Relaxed structures: Fm-3m Au(110) on Pnma BaCu2S2(101)

5 cells of Au(110) on 1 of BaCu2S2(101), with [001] along [010]; the film is strained by −2.6% and −4.9% in the plane and +6.3% along its normal. The learned potential PET-MAD placed the film on the substrate, for up to three pairs of terminations. DFT then relaxed up to 6 Å on each side of the interface, with the rest of the substrate held and the rest of the film rigid, and the same atoms of each slab alone.

The interface (40 Au, 16 Ba, 32 Cu and 32 S atoms), relaxed in r2SCAN+rVV10:
120
Lattice="4.003 0 0 0 13.818 0 0 0 53.76" pbc="T T F"
S 1.01 13.591 7.343
S 3.001 6.069 7.681
Cu 3.011 0.645 7.897
Ba 0.999 3.64 8.062
Cu 2.996 8.12 8.642
Cu 0.996 6.596 8.823
Ba 3.001 11.534 9.062
S 1.002 9.062 9.463
Cu 1.006 0.478 9.55
S 3.002 1.936 9.876
S 0.999 5.166 10.721
Cu 2.999 4.002 10.887
S 1.001 12.665 11.2
Ba 2.999 7.3 11.628
Cu 1 10.149 11.568
Ba 1.001 1.681 12.447
Cu 3.002 12.631 12.404
S 3.002 10.148 12.814
Cu 1.001 5.041 13.169
S 3.002 3.864 13.37
S 1.001 7.194 14.162
S 3.002 0.048 14.428
Cu 3.002 8.529 14.58
Ba 1.001 11.317 14.875
Cu 3.002 2.296 15.182
Cu 1.001 0.618 15.706
Ba 3.002 5.415 16.013
Cu 1.001 8.203 16.308
S 1.001 2.866 16.46
S 3.002 9.539 16.726
S 1.001 12.869 17.518
Cu 3.002 11.691 17.719
S 1.001 6.584 18.074
Ba 3.002 1.233 18.441
Cu 1.001 4.101 18.484
Cu 3.002 6.521 19.267
Ba 1.001 9.389 19.31
S 3.002 4.038 19.676
Cu 1.001 12.749 20.032
S 3.002 11.572 20.232
S 1.001 1.084 21.024
S 3.002 7.756 21.29
Cu 3.002 2.419 21.443
Ba 1.001 5.207 21.737
Cu 3.002 10.004 22.045
Cu 1.001 8.326 22.568
Ba 3.002 13.123 22.876
Cu 1.001 2.093 23.171
S 1.001 10.574 23.323
S 3.002 3.429 23.589
S 1.001 6.759 24.381
Cu 3.002 5.581 24.581
S 1.001 0.474 24.937
Ba 3.002 8.941 25.303
Cu 1.001 11.809 25.347
Cu 3.002 0.411 26.129
Ba 1.001 3.279 26.172
S 3.002 11.746 26.539
Cu 1.001 6.639 26.894
S 3.002 5.462 27.095
S 1.001 8.792 27.887
S 3.002 1.646 28.153
Cu 3.002 10.127 28.305
Ba 1.001 12.915 28.6
Cu 2.998 3.898 28.939
Cu 0.998 2.25 29.396
Ba 3.005 7.011 29.802
Cu 1.003 9.765 30.083
S 1.002 4.454 30.256
S 3.004 11.118 30.456
S 1.002 0.693 31.116
Cu 3.004 13.315 31.288
S 1.004 8.225 31.921
Ba 3.003 2.725 32.269
Cu 1.004 5.686 32.326
Ba 1.004 11.062 33.075
Cu 3.005 8.086 33.152
S 3.005 5.593 33.39
S 3.006 13.483 33.603
Cu 1.005 0.279 34.604
Au 3.007 9.663 35.411
Au 3.01 4.186 35.486
Au 3.009 6.972 35.553
Au 3.008 1.514 35.775
Au 3.009 12.374 35.853
Au 1.007 8.317 37.032
Au 1.007 2.861 37.103
Au 1.008 5.58 37.08
Au 1.007 11.024 37.191
Au 1.007 0.059 37.282
Au 3.009 4.198 38.639
Au 3.009 6.943 38.62
Au 3.009 9.679 38.679
Au 3.009 1.439 38.781
Au 3.009 12.454 38.758
Au 1.008 2.83 40.205
Au 1.008 5.574 40.221
Au 1.008 8.314 40.185
Au 1.008 11.067 40.248
Au 1.008 0.035 40.273
Au 3.009 1.419 41.786
Au 3.009 4.183 41.786
Au 3.009 6.946 41.786
Au 3.009 9.71 41.786
Au 3.009 12.473 41.786
Au 1.008 0.037 43.323
Au 1.008 2.8 43.323
Au 1.008 5.564 43.323
Au 1.008 8.327 43.323
Au 1.008 11.091 43.323
Au 3.011 1.415 44.947
Au 3.011 4.178 44.947
Au 3.011 6.942 44.947
Au 3.011 9.706 44.947
Au 3.011 12.469 44.947
Au 1.012 0.032 46.377
Au 1.012 2.796 46.377
Au 1.012 5.559 46.377
Au 1.012 8.323 46.377
Au 1.012 11.086 46.377

The slab of Pnma BaCu2S2(101) alone (16 Ba, 32 Cu and 32 S atoms), relaxed in r2SCAN+rVV10:
80
Lattice="4.003 0 0 0 13.818 0 0 0 40.32" pbc="T T F"
S 1.01 13.591 6.833
S 3.001 6.069 7.171
Cu 3.011 0.645 7.387
Ba 0.999 3.64 7.553
Cu 2.996 8.12 8.132
Cu 0.996 6.596 8.313
Ba 3.001 11.534 8.553
Cu 1.006 0.478 9.04
S 1.002 9.062 8.953
S 3.002 1.936 9.366
S 0.999 5.166 10.212
Cu 2.999 4.002 10.377
S 1.001 12.665 10.69
Ba 2.999 7.3 11.119
Cu 1 10.149 11.058
Ba 1.001 1.681 11.937
Cu 3.002 12.631 11.894
S 3.002 10.148 12.304
Cu 1.001 5.041 12.659
S 3.002 3.864 12.86
S 1.001 7.194 13.652
S 3.002 0.048 13.918
Cu 3.002 8.529 14.07
Ba 1.001 11.317 14.365
Cu 3.002 2.296 14.673
Cu 1.001 0.618 15.196
Ba 3.002 5.415 15.503
Cu 1.001 8.203 15.798
S 1.001 2.866 15.951
S 3.002 9.539 16.217
S 1.001 12.869 17.009
Cu 3.002 11.691 17.209
S 1.001 6.584 17.565
Ba 3.002 1.233 17.931
Cu 1.001 4.101 17.974
Cu 3.002 6.521 18.757
Ba 1.001 9.389 18.8
S 3.002 4.038 19.167
Cu 1.001 12.749 19.522
S 3.002 11.572 19.723
S 1.001 1.084 20.515
S 3.002 7.756 20.781
Cu 3.002 2.419 20.933
Ba 1.001 5.207 21.228
Cu 3.002 10.004 21.535
Cu 1.001 8.326 22.059
Ba 3.002 13.123 22.366
Cu 1.001 2.093 22.661
S 1.001 10.574 22.813
S 3.002 3.429 23.079
S 1.001 6.759 23.871
Cu 3.002 5.581 24.072
S 1.001 0.474 24.427
Ba 3.002 8.941 24.794
Cu 1.001 11.809 24.837
Cu 3.002 0.411 25.62
Ba 1.001 3.279 25.663
S 3.002 11.746 26.029
Cu 1.001 6.639 26.385
S 3.002 5.462 26.585
S 1.001 8.792 27.378
S 3.002 1.646 27.643
Cu 3.002 10.127 27.796
Ba 1.001 12.915 28.09
Cu 3.002 3.899 28.367
Cu 1.001 2.268 28.84
Ba 3.002 6.975 29.217
Cu 1 9.774 29.536
S 1.001 4.442 29.636
S 3.002 11.145 29.993
S 1 0.769 30.656
Cu 3.002 13.294 31.052
S 1 8.202 31.34
Ba 3.002 2.974 31.62
Cu 3.001 7.41 32.243
Cu 1 5.779 32.527
Ba 1.001 10.918 32.545
Cu 1.001 0.104 32.84
S 3.002 5.464 33.355
S 3.003 13.125 33.481

The strained slab of Fm-3m Au(110) alone (40 Au atoms), relaxed in r2SCAN+rVV10:
40
Lattice="4.003 0 0 0 13.818 0 0 0 24" pbc="T T F"
Au 3.008 1.425 6.708
Au 3.008 4.188 6.708
Au 3.008 6.952 6.708
Au 3.008 9.715 6.708
Au 3.008 12.479 6.708
Au 1.006 0.043 8.126
Au 1.006 2.807 8.126
Au 1.006 5.57 8.126
Au 1.006 8.334 8.126
Au 1.006 11.097 8.126
Au 3.007 1.425 9.717
Au 3.007 4.189 9.717
Au 3.007 6.952 9.717
Au 3.007 9.716 9.717
Au 3.007 12.479 9.717
Au 1.006 0.044 11.218
Au 1.006 2.807 11.218
Au 1.006 5.571 11.218
Au 1.006 8.335 11.218
Au 1.006 11.098 11.218
Au 3.007 1.426 12.786
Au 3.007 4.189 12.786
Au 3.007 6.953 12.786
Au 3.007 9.716 12.786
Au 3.007 12.48 12.786
Au 1.006 0.043 14.324
Au 1.006 2.807 14.324
Au 1.006 5.571 14.324
Au 1.006 8.334 14.324
Au 1.006 11.098 14.324
Au 3.008 1.421 15.947
Au 3.008 4.185 15.947
Au 3.008 6.949 15.947
Au 3.008 9.712 15.947
Au 3.008 12.476 15.947
Au 1.009 0.039 17.378
Au 1.009 2.802 17.378
Au 1.009 5.566 17.378
Au 1.009 8.33 17.378
Au 1.009 11.093 17.378

The interface (40 Au, 16 Ba, 32 Cu and 32 S atoms), relaxed in r2SCAN+rVV10:
120
Lattice="4.003 0 0 0 13.818 0 0 0 53.76" pbc="T T F"
S 0.993 11.315 7.327
S 1.007 5.126 7.795
Cu 2.992 10.472 7.952
Ba 2.998 13.487 8.336
Cu 0.998 3.072 8.621
Cu 3.007 5.098 8.872
Ba 0.999 7.767 9.155
S 2.999 2.381 9.52
Cu 0.998 11.154 9.807
S 3.003 9.895 10.168
S 1.002 13.27 10.864
S 3.005 6.178 11.111
Cu 3.003 0.844 11.291
Ba 0.999 3.646 11.61
Cu 2.997 8.368 11.977
Cu 0.998 6.708 12.422
Ba 3.002 11.525 12.728
Cu 1.001 0.495 13.023
S 1.001 8.976 13.175
S 3.002 1.831 13.441
S 1.001 5.161 14.234
Cu 3.002 3.983 14.434
S 1.001 12.694 14.789
Ba 3.002 7.343 15.156
Cu 1.001 10.211 15.199
Ba 1.001 1.681 16.025
Cu 3.002 12.631 15.982
S 3.002 10.148 16.392
Cu 1.001 5.041 16.747
S 3.002 3.864 16.948
S 1.001 7.194 17.74
S 3.002 0.048 18.006
Cu 3.002 8.529 18.158
Ba 1.001 11.317 18.453
Cu 3.002 2.296 18.76
Cu 1.001 0.618 19.284
Ba 3.002 5.415 19.591
Cu 1.001 8.203 19.886
S 1.001 2.866 20.038
S 3.002 9.539 20.304
S 1.001 12.869 21.096
Cu 3.002 11.691 21.297
S 1.001 6.584 21.652
Ba 3.002 1.233 22.019
Cu 1.001 4.101 22.062
Cu 3.002 6.521 22.845
Ba 1.001 9.389 22.888
S 3.002 4.038 23.254
Cu 1.001 12.749 23.61
S 3.002 11.572 23.81
S 1.001 1.084 24.602
S 3.002 7.756 24.868
Cu 3.002 2.419 25.021
Ba 1.001 5.207 25.315
Cu 3.002 10.004 25.623
Cu 1.001 8.326 26.146
Ba 3.002 13.123 26.454
Cu 1.001 2.093 26.748
S 1.001 10.574 26.901
S 3.002 3.429 27.167
S 1.001 6.759 27.959
Cu 3.002 5.581 28.159
S 1.001 0.474 28.515
Ba 3 8.925 28.828
Cu 0.998 11.806 28.904
Cu 3.001 0.437 29.762
Ba 0.994 3.264 29.802
S 2.999 11.77 30.058
Cu 0.992 6.625 30.454
S 2.994 5.468 30.636
S 0.992 8.728 31.428
Cu 2.997 10.105 31.695
S 2.991 1.601 31.857
Ba 0.996 12.957 32.205
Cu 2.988 3.895 32.479
Cu 0.972 2.157 33.181
Ba 2.981 7.072 33.327
S 0.988 4.509 33.487
Cu 0.996 9.939 33.477
S 2.995 11.073 33.746
Au 0.951 0.429 35.398
Au 0.948 3.147 35.625
Au 0.957 8.646 35.728
Au 0.943 11.466 35.678
Au 0.957 5.924 35.827
Au 2.95 1.751 37.053
Au 2.942 12.854 37.074
Au 2.954 4.506 37.23
Au 2.947 10.082 37.233
Au 2.955 7.301 37.254
Au 0.944 0.384 38.638
Au 0.949 3.122 38.681
Au 0.943 11.474 38.713
Au 0.949 5.894 38.792
Au 0.947 8.7 38.771
Au 2.947 1.75 40.198
Au 2.946 12.841 40.232
Au 2.948 4.505 40.286
Au 2.948 7.303 40.26
Au 2.947 10.086 40.281
Au 0.946 0.388 41.813
Au 0.946 3.152 41.813
Au 0.946 5.915 41.813
Au 0.946 8.679 41.813
Au 0.946 11.443 41.813
Au 2.947 1.77 43.351
Au 2.947 4.533 43.351
Au 2.947 7.297 43.351
Au 2.947 10.06 43.351
Au 2.947 12.824 43.351
Au 0.947 0.384 44.974
Au 0.947 3.148 44.974
Au 0.947 5.911 44.974
Au 0.947 8.675 44.974
Au 0.947 11.439 44.974
Au 2.951 1.765 46.404
Au 2.951 4.529 46.404
Au 2.951 7.292 46.404
Au 2.951 10.056 46.404
Au 2.951 12.819 46.404

The slab of Pnma BaCu2S2(101) alone (16 Ba, 32 Cu and 32 S atoms), relaxed in r2SCAN+rVV10:
80
Lattice="4.003 0 0 0 13.818 0 0 0 40.32" pbc="T T F"
S 0.993 11.315 6.835
S 1.007 5.126 7.303
Cu 2.992 10.472 7.46
Ba 2.998 13.487 7.844
Cu 0.998 3.072 8.128
Cu 3.007 5.098 8.379
Ba 0.999 7.767 8.662
S 2.999 2.381 9.027
Cu 0.998 11.154 9.314
S 3.003 9.895 9.676
S 1.002 13.27 10.372
S 3.005 6.178 10.618
Cu 3.003 0.844 10.799
Ba 0.999 3.646 11.117
Cu 2.997 8.368 11.485
Cu 0.998 6.708 11.929
Ba 3.002 11.525 12.236
Cu 1.001 0.495 12.531
S 1.001 8.976 12.683
S 3.002 1.831 12.949
S 1.001 5.161 13.741
Cu 3.002 3.983 13.942
S 1.001 12.694 14.297
Ba 3.002 7.343 14.664
Cu 1.001 10.211 14.707
Ba 1.001 1.681 15.533
Cu 3.002 12.631 15.489
S 3.002 10.148 15.899
Cu 1.001 5.041 16.255
S 3.002 3.864 16.455
S 1.001 7.194 17.247
S 3.002 0.048 17.513
Cu 3.002 8.529 17.666
Ba 1.001 11.317 17.96
Cu 3.002 2.296 18.268
Cu 1.001 0.618 18.791
Ba 3.002 5.415 19.099
Cu 1.001 8.203 19.393
S 1.001 2.866 19.546
S 3.002 9.539 19.812
S 1.001 12.869 20.604
Cu 3.002 11.691 20.804
S 1.001 6.584 21.16
Ba 3.002 1.233 21.526
Cu 1.001 4.101 21.569
Cu 3.002 6.521 22.352
Ba 1.001 9.389 22.395
S 3.002 4.038 22.762
Cu 1.001 12.749 23.117
S 3.002 11.572 23.318
S 1.001 1.084 24.11
S 3.002 7.756 24.376
Cu 3.002 2.419 24.528
Ba 1.001 5.207 24.823
Cu 3.002 10.004 25.13
Cu 1.001 8.326 25.654
Ba 3.002 13.123 25.961
Cu 1.001 2.093 26.256
S 1.001 10.574 26.408
S 3.002 3.429 26.674
S 1.001 6.759 27.466
Cu 3.002 5.581 27.667
S 1.001 0.474 28.022
Ba 3.002 8.923 28.374
Cu 1 11.814 28.449
Ba 1.001 3.301 29.228
Cu 3.002 0.415 29.287
S 3.002 11.757 29.646
Cu 1.001 6.604 29.935
S 3.003 5.451 30.122
S 1.001 8.662 30.958
Cu 3 10.132 31.298
S 3.002 1.548 31.383
Ba 1 12.891 31.8
Cu 3.002 3.985 32.035
Cu 1 2.496 32.2
Ba 3.002 6.976 32.776
Cu 0.998 9.985 32.926
S 1 4.544 33.154
S 3 10.777 33.525

The interface (40 Au, 16 Ba, 32 Cu and 32 S atoms), relaxed in r2SCAN+rVV10:
120
Lattice="4.003 0 0 0 13.818 0 0 0 53.76" pbc="T T F"
S 1.002 4.629 6.806
Cu 3 5.043 7.549
Ba 0.996 7.676 7.665
S 3 9.978 8.368
Cu 0.999 11.104 8.515
S 1.002 13.327 9.218
S 3.004 6.244 9.653
Cu 3.002 0.431 9.774
Ba 1.001 3.598 9.843
Cu 2.993 8.517 10.265
Cu 0.999 6.721 10.847
Ba 3 11.479 11.161
Cu 0.998 0.459 11.426
S 0.999 8.999 11.569
S 3.004 1.889 11.678
S 1.001 5.161 12.591
Cu 3.002 3.983 12.791
S 1.001 12.694 13.147
Ba 3.002 7.343 13.513
Cu 1.001 10.211 13.556
Cu 3.002 12.631 14.339
Ba 1.001 1.681 14.382
S 3.002 10.148 14.749
Cu 1.001 5.041 15.104
S 3.002 3.864 15.305
S 1.001 7.194 16.097
S 3.002 0.048 16.363
Cu 3.002 8.529 16.515
Ba 1.001 11.317 16.81
Cu 3.002 2.296 17.117
Cu 1.001 0.618 17.641
Ba 3.002 5.415 17.948
Cu 1.001 8.203 18.243
S 1.001 2.866 18.395
S 3.002 9.539 18.661
S 1.001 12.869 19.454
Cu 3.002 11.691 19.654
S 1.001 6.584 20.009
Ba 3.002 1.233 20.376
Cu 1.001 4.101 20.419
Cu 3.002 6.521 21.202
Ba 1.001 9.389 21.245
S 3.002 4.038 21.612
Cu 1.001 12.749 21.967
S 3.002 11.572 22.167
S 1.001 1.084 22.96
S 3.002 7.756 23.226
Cu 3.002 2.419 23.378
Ba 1.001 5.207 23.673
Cu 3.002 10.004 23.98
Cu 1.001 8.326 24.503
Ba 3.002 13.123 24.811
Cu 1.001 2.093 25.106
S 1.001 10.574 25.258
S 3.002 3.429 25.524
S 1.001 6.759 26.316
Cu 3.002 5.581 26.517
S 1.001 0.474 26.872
Ba 3.002 8.941 27.239
Cu 1.001 11.809 27.282
Cu 3.002 0.411 28.064
Ba 1.001 3.279 28.108
S 3.002 11.746 28.474
Cu 1.001 6.639 28.83
S 3.001 5.475 28.998
S 0.997 8.779 29.862
S 2.989 1.6 30.096
Cu 2.994 10.202 30.232
Ba 0.998 12.905 30.562
Cu 2.979 3.911 30.798
Cu 0.972 2.094 31.374
Ba 2.998 7.112 31.583
S 0.977 4.382 31.964
Cu 0.989 10.122 31.957
S 2.99 10.935 32.508
S 1 0.486 33.277
Cu 3.035 13.08 33.599
Ba 2.921 2.817 33.966
Cu 0.991 5.503 34.049
S 2.988 6.411 34.419
Au 0.61 12.406 35.862
Au 0.638 9.662 36.086
Au 0.746 1.317 36.255
Au 0.788 4.081 36.316
Au 0.663 6.898 36.289
Au 2.638 11.039 37.454
Au 2.716 13.722 37.591
Au 2.642 8.292 37.663
Au 2.749 2.682 37.752
Au 2.704 5.495 37.835
Au 0.69 12.373 39.133
Au 0.654 9.654 39.174
Au 0.719 1.296 39.266
Au 0.705 4.095 39.312
Au 0.681 6.904 39.284
Au 2.68 11.012 40.683
Au 2.704 13.742 40.745
Au 2.704 2.703 40.776
Au 2.694 5.5 40.814
Au 2.684 8.278 40.765
Au 0.693 1.34 42.324
Au 0.693 4.104 42.324
Au 0.693 6.867 42.324
Au 0.693 9.631 42.324
Au 0.693 12.395 42.324
Au 2.695 2.722 43.861
Au 2.695 5.485 43.861
Au 2.695 8.249 43.861
Au 2.695 11.012 43.861
Au 2.695 13.776 43.861
Au 0.695 1.336 45.485
Au 0.695 4.1 45.485
Au 0.695 6.863 45.485
Au 0.695 9.627 45.485
Au 0.695 12.391 45.485
Au 2.699 2.717 46.915
Au 2.699 5.481 46.915
Au 2.699 8.244 46.915
Au 2.699 11.008 46.915
Au 2.699 13.771 46.915

The slab of Pnma BaCu2S2(101) alone (16 Ba, 32 Cu and 32 S atoms), relaxed in r2SCAN+rVV10:
80
Lattice="4.003 0 0 0 13.818 0 0 0 43.2" pbc="T T F"
S 1.002 4.629 7.598
Cu 3 5.043 8.341
Ba 0.996 7.676 8.457
S 3 9.978 9.16
Cu 0.999 11.104 9.306
S 1.002 13.327 10.01
S 3.004 6.244 10.445
Cu 3.002 0.431 10.565
Ba 1.001 3.598 10.634
Cu 2.993 8.517 11.056
Cu 0.999 6.721 11.639
Ba 3 11.479 11.953
Cu 0.998 0.459 12.217
S 0.999 8.999 12.361
S 3.004 1.889 12.47
S 1.001 5.161 13.383
Cu 3.002 3.983 13.583
S 1.001 12.694 13.939
Ba 3.002 7.343 14.305
Cu 1.001 10.211 14.348
Cu 3.002 12.631 15.131
Ba 1.001 1.681 15.174
S 3.002 10.148 15.541
Cu 1.001 5.041 15.896
S 3.002 3.864 16.096
S 1.001 7.194 16.889
S 3.002 0.048 17.155
Cu 3.002 8.529 17.307
Ba 1.001 11.317 17.602
Cu 3.002 2.296 17.909
Cu 1.001 0.618 18.433
Ba 3.002 5.415 18.74
Cu 1.001 8.203 19.035
S 1.001 2.866 19.187
S 3.002 9.539 19.453
S 1.001 12.869 20.245
Cu 3.002 11.691 20.446
S 1.001 6.584 20.801
Ba 3.002 1.233 21.168
Cu 1.001 4.101 21.211
Cu 3.002 6.521 21.993
Ba 1.001 9.389 22.037
S 3.002 4.038 22.403
Cu 1.001 12.749 22.759
S 3.002 11.572 22.959
S 1.001 1.084 23.751
S 3.002 7.756 24.017
Cu 3.002 2.419 24.17
Ba 1.001 5.207 24.464
Cu 3.002 10.004 24.772
Cu 1.001 8.326 25.295
Ba 3.002 13.123 25.603
Cu 1.001 2.093 25.898
S 1.001 10.574 26.05
S 3.002 3.429 26.316
S 1.001 6.759 27.108
Cu 3.002 5.581 27.308
S 1.001 0.474 27.664
Ba 3.002 8.941 28.03
Cu 1.001 11.809 28.074
Cu 3.002 0.411 28.856
Ba 1.001 3.279 28.899
S 3.002 11.746 29.266
Cu 1.001 6.639 29.621
S 3.002 5.506 29.823
S 3.002 1.628 30.841
S 1.001 8.738 30.753
Cu 3.001 10.167 31.01
Ba 1 12.973 31.265
Cu 3.002 3.913 31.571
Cu 1 2.135 32.148
Ba 3.002 7.029 32.587
Cu 0.999 10.228 32.643
S 1 4.383 32.753
S 3.001 11.114 33.21
Cu 3.002 13.343 33.904
S 1 0.647 34.041
Ba 3.002 2.957 34.745
Cu 1 5.625 34.94
S 3.001 6.006 35.616
